Relaxed crystal structures

InS (R-3m), relaxed in r2SCAN+rVV10:
{"group": "R-3m", "cell": {"a": 3.875, "c": 24.407}, "sites": [["In", "6c", 0, 0, 0.0572], ["S", "6c", 0, 0, 0.2284]]}

AlS (R-3m), relaxed in r2SCAN+rVV10:
{"group": "R-3m", "cell": {"a": 3.574, "c": 23.762}, "sites": [["Al", "6c", 0, 0, 0.0544], ["S", "6c", 0, 0, 0.235]]}

AlS (R-3m), relaxed in r2SCAN+rVV10:
{"group": "R-3m", "cell": {"a": 3.569, "c": 25.528}, "sites": [["Al", "6c", 0, 0, 0.0506], ["S", "6c", 0, 0, 0.425]]}
